Relaxed structures from a DFT study of interstitial H near the interface of Si4O5N2 on Si(001)

They can include metastable forms and reference structures, such as a clean host or a free molecule. Learned potentials proposed many of the starting structures, and made any amorphous part.

A periodic cell (H7N22O54Si154, net moment 1 μB), relaxed in HSE06:
237
Lattice="11.5491 0 0 0 11.5491 0 -0.5436 -0.5228 28.8671" pbc="T T T"
O 10.908 7.28 0.161
O 3.289 11.319 0.332
O 0.382 11.353 0.323
Si 10.29 11.417 0.518
Si 9.294 3.83 0.57
O 5.139 6.028 0.613
Si 4.928 11.247 0.628
Si 2.192 3.563 0.661
Si 4.566 7.537 0.673
Si 5.176 3.289 0.829
Si 9.467 7.443 0.998
Si 2.267 7.583 1.036
Si 1.836 11.351 1.129
Si 9.556 1.786 1.827
O 5.546 8.073 1.857
Si 1.792 5.521 2.04
Si 9.546 9.573 1.967
Si 5.468 1.458 2.134
Si 5.457 5.236 2.051
Si 1.837 1.828 2.236
Si 9.373 5.511 2.226
Si 5.517 9.663 2.298
Si 1.808 9.423 2.386
Si 7.568 1.714 3.26
Si 11.352 1.856 3.415
Si 7.384 5.599 3.419
Si 11.396 5.555 3.432
Si 7.605 9.652 3.389
Si 3.639 5.559 3.524
Si 11.331 9.455 3.519
Si 3.688 1.725 3.64
Si 3.674 9.561 3.752
Si 7.477 3.64 4.729
Si 7.48 7.611 4.697
Si 7.578 -0.068 4.82
Si 11.347 7.497 4.81
Si 11.36 11.447 4.785
Si 3.685 3.687 4.932
Si 11.371 3.698 4.86
Si 3.682 7.508 4.892
Si 3.64 11.447 5.056
Si 9.399 3.684 6.141
Si 9.392 7.542 6.114
Si 9.475 -0.107 6.193
Si 5.633 3.671 6.224
Si 1.711 7.529 6.205
Si 5.63 7.552 6.191
Si 5.657 11.424 6.224
Si 1.725 3.684 6.254
Si 1.666 11.434 6.251
Si 9.375 5.626 7.479
Si 1.711 9.48 7.535
Si 9.441 9.477 7.507
Si 1.725 1.773 7.614
Si 5.627 1.763 7.597
Si 9.451 1.791 7.571
Si 1.712 5.627 7.604
Si 5.624 5.625 7.559
Si 5.619 9.481 7.553
Si 3.681 1.751 8.922
Si 7.538 1.758 8.946
Si 3.676 5.633 8.926
Si 7.528 5.63 8.933
Si 3.651 9.497 8.871
Si 7.54 9.49 8.911
Si 11.361 9.503 8.896
Si 11.368 1.763 8.953
Si 11.206 5.633 9.019
H 9.892 5.649 9.996
Si -0.175 -0.161 10.32
Si 3.663 -0.168 10.285
Si 7.529 -0.161 10.321
Si -0.143 3.643 10.32
Si 3.701 3.674 10.262
Si 7.546 3.685 10.269
Si -0.141 7.644 10.297
Si 3.676 7.601 10.256
Si 7.555 7.58 10.273
Si 9.457 3.63 11.622
Si 1.801 3.651 11.647
Si 5.62 3.685 11.622
Si 9.483 7.626 11.633
Si 5.604 7.662 11.603
Si 1.768 -0.169 11.688
Si 5.571 -0.16 11.662
Si 9.457 -0.154 11.69
Si 1.776 7.573 11.665
Si 9.504 5.616 12.823
Si 5.55 5.695 12.837
Si 5.572 1.76 13.013
Si 1.767 5.591 12.96
Si 1.755 1.752 13.067
Si 9.442 1.758 13.065
Si 1.811 9.47 13.09
Si 5.624 9.523 13.109
Si 9.446 9.501 13.086
Si 7.533 5.776 14.022
Si -0.203 5.443 14.246
Si 3.709 5.674 14.3
Si -0.18 1.713 14.441
Si 7.482 1.722 14.386
Si 3.685 1.812 14.437
Si -0.149 9.426 14.402
Si 3.723 9.461 14.528
Si 7.557 9.633 14.522
Si 7.34 3.865 15.274
Si -0.117 7.366 15.528
Si 7.539 7.543 15.574
Si 3.62 3.812 15.738
Si -0.179 -0.229 15.81
Si 3.742 -0.098 15.817
Si -0.257 3.621 15.829
Si 3.748 7.469 15.863
Si 7.618 -0.009 16.063
Si 9.07 3.864 16.744
Si 5.632 4.449 16.785
Si 9.49 7.079 16.769
Si 5.794 6.797 16.938
Si 1.699 6.877 16.919
Si 1.753 0.192 17.02
H 1.737 1.691 17.013
Si 1.712 4.373 17.057
Si 5.577 -0.034 17.319
N 9.293 5.429 17.414
Si 9.683 -0.034 17.476
O 8.298 2.759 17.763
O 1.399 7.836 18.225
O 5.359 10.122 18.216
O 6.043 3.951 18.329
N 5.644 1.352 18.428
N 9.76 7.639 18.404
O 9.47 10.236 18.448
O 10.242 1.116 18.537
O 1.983 3.715 18.544
O 6.301 6.981 18.493
Si 6.901 2.6 18.597
Si 9.697 6.016 18.947
Si 1.847 -0.045 19.355
Si 9.385 8.943 19.413
O 11.126 5.459 19.464
N 3.56 -0.094 19.614
O 3.421 8.676 19.572
Si 4.428 9.951 19.558
Si 1.816 8.376 19.683
Si 4.538 1.33 19.792
N 1.047 1.493 19.943
Si 7.142 7.073 19.878
Si 10.872 1.32 20.037
Si 1.921 3.047 20.024
N 7.801 8.676 20.015
N 1.193 9.994 20.042
O 7.406 2.313 20.097
N 8.485 5.937 20.126
N 3.478 2.528 20.572
O 1.357 7.11 20.676
O 10.38 9.031 20.744
O 7.555 -0.299 20.829
Si 0.443 5.713 20.817
O 5.413 9.715 20.815
O 10.619 -0.009 20.907
O 10.15 2.487 20.905
H 6.139 6.848 20.922
O 1.321 4.305 20.963
Si 7.014 9.746 21.076
Si 7.044 1.192 21.232
Si -0.092 10.191 21.172
N 5.365 1.173 21.338
Si 9.013 5.655 21.731
N 10.748 5.887 22.031
H 2.904 0.519 22.083
Si 3.877 1.614 22.071
O 8.641 4.16 22.214
Si 9.252 2.672 22.266
O 7.984 1.67 22.453
O 8.082 6.689 22.56
O 7.307 9.262 22.605
O 0.547 10.363 22.663
Si 7.214 7.811 23.319
O 5.628 7.429 23.372
O 3.95 2.043 23.643
O 10.158 2.44 23.574
H 1.247 4.739 23.73
Si 10.95 6.17 23.722
O 10.79 7.749 24.087
Si 1.003 10.886 24.156
H 7.072 4.375 24.348
N 0.844 5.46 24.311
O 3.222 8.082 24.346
O 2.503 -0.054 24.364
O 9.632 5.543 24.45
O 0.038 0.541 24.614
Si 4.703 7.509 24.697
Si 3.578 1.042 24.912
Si 10.479 1.658 24.946
N 7.815 7.749 24.922
N 0.877 9.483 25.124
N 7.107 4.952 25.175
Si 8.375 6.093 25.315
O 4.901 0.262 25.424
O 4.606 6.027 25.381
Si 10.905 8.755 25.358
Si 2.19 8.492 25.547
O 9.781 9.905 25.466
O 9.206 0.911 25.613
N 5.367 8.617 25.833
O 11.003 2.765 25.988
Si 1.336 5.542 25.963
Si 7.047 8.832 26.041
N 7.261 10.553 26.039
O 3.038 1.959 26.129
Si 5.735 5.145 26.175
O 1.798 7.068 26.214
Si 8.891 11.013 26.263
O 2.467 4.467 26.39
Si 5.913 -0.085 26.66
O 10.893 7.909 26.73
O 2.948 9.361 26.664
N 5.093 3.678 26.803
N 8.868 6.166 26.936
Si 3.398 3.293 27.013
N -0.009 5.246 27.004
Si 4.442 9.095 27.185
O 6.458 1.296 27.308
Si -0.408 3.608 27.351
O 6.298 6.027 27.427
Si 10.456 6.508 27.425
O 7.446 8.379 27.554
Si 6.062 2.75 27.936
Si 7.628 6.797 27.944
N 5.082 10.535 27.889
O 9.211 11.017 27.856
O 0.703 2.841 28.223
O 4.367 7.893 28.244
O 9.867 3.584 28.31
O 7.416 3.422 28.501
H 1.207 7.285 28.544
N 3.178 2.995 28.727

A periodic cell (H13N44O108Si308, charge +1), relaxed in HSE06:
473
Lattice="11.5491 11.5491 0 -11.5491 11.5491 0 -0.5436 -0.5228 28.8671" pbc="T T T"
O -0.638 7.28 0.16
O -0.638 18.828 0.16
O -11.163 11.349 0.328
O -8.256 11.308 0.344
O 3.291 11.331 0.339
O 0.385 11.356 0.327
Si -1.256 11.416 0.517
Si 10.295 11.418 0.517
Si -2.252 3.831 0.57
O 5.139 6.031 0.608
Si -6.615 11.241 0.625
Si 4.932 11.253 0.622
Si -2.254 15.377 0.566
O 5.145 17.576 0.616
Si 2.19 3.564 0.659
Si -6.978 7.537 0.675
Si 4.565 7.541 0.67
Si 2.193 15.112 0.661
Si -6.375 14.835 0.822
Si 5.178 14.838 0.828
Si -2.079 7.444 0.995
Si 2.266 7.586 1.034
Si -2.08 18.995 0.992
Si 2.271 19.134 1.037
Si -9.71 11.349 1.136
Si 1.838 11.354 1.134
Si -1.988 13.336 1.825
Si 9.562 13.336 1.826
O -6.001 8.069 1.865
O 5.542 8.076 1.86
Si 1.79 5.524 2.038
Si -1.997 9.572 1.968
Si 9.554 9.573 1.966
Si -6.096 16.783 2.041
Si 1.797 17.073 2.039
Si -6.081 13.002 2.125
Si 5.479 13.008 2.136
Si 5.464 16.783 2.052
Si -2.172 5.514 2.225
Si -9.71 13.377 2.238
Si 1.839 13.381 2.243
Si -2.175 17.062 2.219
Si -6.019 9.662 2.298
Si 5.517 9.671 2.285
Si 1.811 9.425 2.389
Si 1.813 20.969 2.395
Si -3.983 13.248 3.243
Si 7.579 13.271 3.265
Si -0.194 1.859 3.418
Si -4.158 5.6 3.421
Si -0.153 5.557 3.433
Si -3.934 9.646 3.394
Si 7.603 9.671 3.369
Si -0.194 13.407 3.422
Si -4.168 17.149 3.403
Si -0.153 17.106 3.422
Si 3.641 5.56 3.515
Si -0.215 9.454 3.522
Si 3.645 17.109 3.52
Si -0.214 21.003 3.526
Si -7.854 13.27 3.635
Si 3.698 13.273 3.638
Si 3.681 9.57 3.746
Si -7.864 9.565 3.751
Si -4.051 7.606 4.707
Si 7.454 7.628 4.66
Si -4.097 15.175 4.695
Si 7.496 15.196 4.738
Si -0.199 7.496 4.816
Si -0.187 11.447 4.789
Si 11.363 11.448 4.789
Si -3.971 11.48 4.819
Si 7.578 11.484 4.819
Si -0.193 19.036 4.812
Si -0.176 3.702 4.864
Si 3.685 7.516 4.876
Si -7.862 15.232 4.917
Si 3.699 15.234 4.924
Si -0.17 15.26 4.861
Si 3.697 19.061 4.883
Si -7.909 11.448 5.058
Si 3.64 11.45 5.059
Si -2.144 7.53 6.139
Si -2.175 15.183 6.098
Si -2.182 19.142 6.069
Si -2.137 3.698 6.166
Si 1.74 3.681 6.24
Si 1.728 7.534 6.19
Si -5.906 7.556 6.189
Si 5.628 7.563 6.18
Si -5.892 11.423 6.223
Si -2.074 11.438 6.191
Si 5.657 11.428 6.222
Si 9.475 11.448 6.191
Si -5.918 15.212 6.213
Si 1.746 15.221 6.247
Si 5.647 15.219 6.221
Si 1.733 19.092 6.197
Si -9.883 11.439 6.257
Si 1.666 11.431 6.257
Si -2.459 17.175 7.314
Si -2.119 5.628 7.543
Si 5.618 5.626 7.539
Si -2.104 9.476 7.512
Si 1.708 9.473 7.538
Si 9.435 9.487 7.515
Si 1.72 21.031 7.54
Si 1.722 1.782 7.617
Si -5.864 5.626 7.552
Si 1.74 5.628 7.578
Si -5.926 9.481 7.555
Si 5.613 9.485 7.552
Si -5.929 13.311 7.594
Si -2.105 13.333 7.579
Si 1.733 13.322 7.619
Si 5.63 13.315 7.597
Si 9.453 13.342 7.575
Si 1.846 17.177 7.573
H -1.042 17.182 8.065
Si -0.19 5.633 8.928
Si 3.685 5.633 8.919
Si -7.891 9.5 8.874
Si -4.006 9.488 8.912
Si -0.191 9.485 8.903
Si 3.648 9.497 8.871
Si 7.531 9.5 8.909
Si -7.872 13.301 8.923
Si -4.022 13.297 8.944
Si -0.18 13.319 8.949
Si 3.688 13.298 8.926
Si 7.539 13.309 8.947
Si 3.765 17.183 8.938
Si -0.185 21.047 8.892
Si -0.186 1.782 8.96
Si -3.993 5.631 8.956
Si -4.08 17.18 8.988
Si 0.126 17.183 9.165
Si -0.174 -0.157 10.315
Si -4.016 3.682 10.278
Si -0.169 3.698 10.296
Si -7.868 7.606 10.261
Si -4.007 7.584 10.283
Si -0.169 7.589 10.273
Si 3.663 7.6 10.253
Si 7.535 7.603 10.286
Si -7.885 11.383 10.288
Si -4.023 11.384 10.326
Si -0.174 11.385 10.315
Si 3.664 11.379 10.288
Si 7.526 11.394 10.326
Si -7.861 15.225 10.26
Si -4.024 15.212 10.281
Si 3.706 15.219 10.268
Si -0.15 19.205 10.333
Si -0.152 15.182 10.357
Si -2.103 3.646 11.618
Si 1.776 3.662 11.635
Si -2.078 7.611 11.63
Si -5.95 7.667 11.616
Si 5.583 7.665 11.612
Si -5.949 15.234 11.63
Si -2.117 15.198 11.633
Si 5.615 15.232 11.635
Si -2.09 19.158 11.645
Si 1.751 7.562 11.653
Si -9.782 11.382 11.687
Si -5.98 11.39 11.666
Si -2.09 11.395 11.685
Si 1.767 11.378 11.687
Si 5.569 11.39 11.666
Si 9.459 11.397 11.685
Si 1.812 15.197 11.668
Si 1.786 19.124 11.686
Si -2.059 5.617 12.838
Si -6.003 5.697 12.843
Si 5.543 5.697 12.841
Si -2.059 17.166 12.851
Si 1.762 5.591 12.96
Si -5.979 13.309 13.019
Si 5.574 13.308 13.022
Si 1.768 17.14 12.975
Si -2.097 1.765 13.056
Si 1.752 1.76 13.057
Si -9.732 9.48 13.099
Si -5.924 9.528 13.118
Si -2.095 9.496 13.078
Si 1.807 9.462 13.079
Si 5.62 9.527 13.115
Si 9.452 9.503 13.083
Si -2.1 13.307 13.061
Si 1.762 13.291 13.077
Si -4.025 5.778 14.032
Si -4.031 17.328 14.035
Si -0.206 5.442 14.245
Si 3.701 5.675 14.301
Si -0.203 16.991 14.253
Si 3.71 17.225 14.31
Si -0.177 1.713 14.438
Si -0.146 9.421 14.399
Si -4.064 13.277 14.382
Si -0.177 13.26 14.443
Si 7.491 13.277 14.381
Si -7.871 13.365 14.434
Si 3.689 13.359 14.445
Si -0.146 20.972 14.402
Si -7.822 9.465 14.537
Si 3.716 9.459 14.526
Si -3.985 9.63 14.518
Si 7.558 9.63 14.519
Si -4.215 3.866 15.277
Si -4.217 15.414 15.279
Si -0.118 7.364 15.527
Si -0.117 18.915 15.531
Si -4.011 7.545 15.579
Si 7.536 7.545 15.581
Si 3.61 3.813 15.738
Si 3.614 15.361 15.744
Si -0.263 3.619 15.829
Si -11.731 11.319 15.807
Si -0.181 11.315 15.808
Si 3.738 11.447 15.819
Si -7.812 11.458 15.818
Si -0.262 15.167 15.834
Si -7.801 7.471 15.871
Si 3.745 7.469 15.865
Si -3.927 11.541 16.06
Si 7.622 11.542 16.059
Si -2.481 3.863 16.744
Si -2.482 15.413 16.746
Si -2.059 7.078 16.77
Si -5.927 15.996 16.787
Si 5.627 15.996 16.788
Si -2.061 18.628 16.771
Si -5.755 6.797 16.943
Si 5.79 6.797 16.942
Si 1.696 6.877 16.92
Si 1.699 18.426 16.923
Si -9.801 11.742 17.019
Si 1.749 11.741 17.019
H -9.823 13.242 17.005
H 1.73 13.241 17.002
Si 1.703 4.374 17.058
Si 1.706 15.923 17.06
Si -5.973 11.517 17.315
Si 5.577 11.513 17.317
N -2.255 5.428 17.413
N -2.254 16.978 17.413
Si -1.868 11.513 17.474
Si 9.681 11.513 17.474
O -3.253 2.755 17.758
O -3.254 14.307 17.76
O 1.395 7.837 18.223
O -6.191 10.121 18.207
O 5.361 10.119 18.211
O 1.393 19.386 18.225
O -5.509 15.5 18.329
O 6.042 15.499 18.33
N -1.789 7.637 18.404
O -2.082 10.232 18.444
O 9.467 10.232 18.444
N -5.905 12.901 18.425
N 5.644 12.9 18.423
N -1.789 19.187 18.404
O -1.306 1.114 18.531
O 1.982 3.712 18.541
O -5.249 6.978 18.495
O 6.299 6.978 18.494
O -1.306 12.663 18.531
O 1.982 15.261 18.542
Si -4.651 14.149 18.598
Si 6.899 14.147 18.596
Si -1.851 6.015 18.948
Si -1.851 17.564 18.949
Si -2.164 8.942 19.413
Si -9.703 11.504 19.357
Si 1.846 11.503 19.356
Si -2.165 20.492 19.414
O -0.421 5.458 19.462
O -0.421 17.008 19.462
O -8.129 8.675 19.563
O 3.421 8.674 19.564
Si -7.122 9.949 19.552
Si 4.428 9.948 19.554
N -7.989 11.454 19.607
N 3.56 11.453 19.607
Si 1.816 8.376 19.681
Si 1.815 19.925 19.683
Si -7.012 12.878 19.79
Si 4.537 12.877 19.79
N 1.046 1.493 19.941
Si -4.407 7.071 19.881
N 1.046 13.041 19.941
Si -4.408 18.62 19.881
Si -0.678 1.319 20.034
Si 1.921 3.046 20.023
N -3.748 8.674 20.013
N 7.8 8.674 20.013
N -10.356 9.993 20.042
N 1.193 9.993 20.04
Si -0.678 12.868 20.034
Si 1.921 14.594 20.024
N -3.064 5.935 20.125
O -4.144 13.862 20.096
O 7.406 13.859 20.094
N -3.064 17.484 20.126
N -8.07 14.076 20.568
N 3.479 14.076 20.568
O 1.358 7.109 20.673
O -1.168 9.029 20.742
O 1.358 18.658 20.674
O -1.169 20.579 20.742
Si 0.443 5.713 20.816
O -6.137 9.714 20.808
O 5.412 9.714 20.812
O -3.994 11.249 20.824
O 7.555 11.248 20.825
Si 0.444 17.262 20.817
O -1.401 2.486 20.902
H -5.41 6.846 20.924
H 6.138 6.845 20.924
O -0.931 11.537 20.902
O 10.618 11.538 20.903
O -1.401 14.034 20.902
O 1.322 4.304 20.96
O 1.321 15.852 20.961
Si -4.536 9.746 21.073
Si 7.013 9.745 21.075
Si -0.092 10.19 21.171
Si -4.505 12.739 21.231
Si 7.045 12.739 21.23
Si -0.093 21.74 21.172
N -6.184 12.719 21.335
N 5.365 12.72 21.335
Si -2.535 5.653 21.732
Si -2.535 17.202 21.732
N -0.8 5.886 22.029
N -0.8 17.435 22.03
H -8.647 12.069 22.081
H 2.904 12.068 22.082
Si -7.672 13.162 22.069
Si 3.878 13.162 22.069
O -2.908 4.158 22.214
O -2.908 15.707 22.213
Si -2.296 2.67 22.264
Si -2.297 14.22 22.265
O -3.564 13.216 22.451
O 7.985 13.216 22.451
O -3.465 6.689 22.559
O -4.245 9.262 22.603
O 7.306 9.262 22.604
O -3.466 18.238 22.559
O -11.003 10.362 22.663
O 0.548 10.363 22.661
Si -4.334 7.811 23.318
Si 7.215 7.811 23.318
O -5.92 7.427 23.372
O 5.629 7.429 23.371
O -1.39 2.436 23.571
O -7.597 13.59 23.641
O 3.951 13.592 23.641
O -1.391 13.987 23.572
H 1.253 4.744 23.727
Si -0.598 6.17 23.721
H 1.25 16.288 23.729
Si -0.598 17.718 23.721
O -0.76 7.749 24.086
O -0.758 19.297 24.087
Si -10.544 10.885 24.155
Si 1.005 10.886 24.154
H -4.478 4.376 24.348
N 0.845 5.461 24.31
O -8.325 8.081 24.346
O 3.223 8.083 24.346
H -4.478 15.925 24.348
N 0.846 17.008 24.311
O -1.915 5.543 24.45
O -9.044 11.492 24.362
O 2.505 11.494 24.363
O -1.916 17.091 24.45
O 0.04 0.54 24.615
O 0.039 12.089 24.612
Si -6.845 7.508 24.696
Si 4.704 7.51 24.695
Si -1.068 1.657 24.944
N -3.731 7.749 24.921
Si -7.97 12.589 24.91
Si 3.58 12.591 24.91
Si -1.068 13.206 24.944
N -3.732 19.298 24.922
N 0.878 9.482 25.123
N 0.879 21.031 25.124
N -4.441 4.952 25.175
N -4.442 16.501 25.175
Si -3.173 6.092 25.313
Si -3.173 17.641 25.313
O -6.943 6.026 25.382
O 4.606 6.028 25.381
Si -0.643 8.755 25.357
O -6.647 11.81 25.424
O 4.905 11.813 25.421
Si -0.643 20.303 25.358
Si -9.358 8.491 25.547
Si 2.19 8.493 25.547
O -1.767 9.905 25.468
O 9.783 9.904 25.468
O -2.34 12.461 25.615
O 9.21 12.461 25.615
N -6.181 8.615 25.833
N 5.368 8.619 25.832
O -0.543 2.766 25.985
Si 1.338 5.543 25.962
Si -4.5 8.831 26.04
Si 7.048 8.833 26.04
N -4.285 10.553 26.039
N 7.265 10.554 26.039
O -0.54 14.312 25.986
Si 1.338 17.09 25.962
O -8.51 13.506 26.128
O 3.041 13.506 26.129
Si -5.813 5.146 26.174
O 1.802 7.068 26.217
Si -5.814 16.695 26.173
O 1.801 18.615 26.216
Si -2.656 11.013 26.263
Si 8.894 11.013 26.263
O 2.467 4.466 26.389
O 2.467 16.014 26.392
O -0.655 7.909 26.729
O -8.6 9.358 26.667
O 2.948 9.363 26.665
Si -5.634 11.463 26.658
Si 5.916 11.466 26.656
O -0.655 19.458 26.73
N -6.456 15.227 26.802
N 5.094 15.228 26.805
N -2.68 6.166 26.936
N -2.68 17.715 26.936
N -0.006 5.246 27.005
Si -8.151 14.841 27.009
Si 3.4 14.84 27.012
N -0.006 16.793 27.005
Si -7.105 9.093 27.183
Si 4.443 9.098 27.182
Si -0.408 3.608 27.348
O -5.088 12.843 27.308
O 6.462 12.846 27.308
Si -0.407 15.155 27.348
O -5.251 6.027 27.428
Si -1.091 6.507 27.423
O -5.251 17.576 27.427
Si -1.091 18.056 27.422
O -4.102 8.379 27.554
O 7.446 8.38 27.554
Si -3.92 6.797 27.941
N -6.466 10.534 27.887
N 5.082 10.54 27.885
O -2.337 11.018 27.858
O 9.214 11.015 27.857
Si -5.487 14.298 27.932
Si 6.064 14.299 27.935
Si -3.921 18.347 27.939
O 0.698 2.838 28.226
O 4.37 7.9 28.246
O 0.699 14.389 28.229
O -1.684 3.585 28.306
O -7.177 7.897 28.251
O -1.684 15.13 28.305
O -4.135 3.423 28.51
H 1.205 7.296 28.544
O -4.137 14.97 28.508
H 1.209 18.842 28.547
N -8.373 14.543 28.725
N 3.179 14.543 28.73
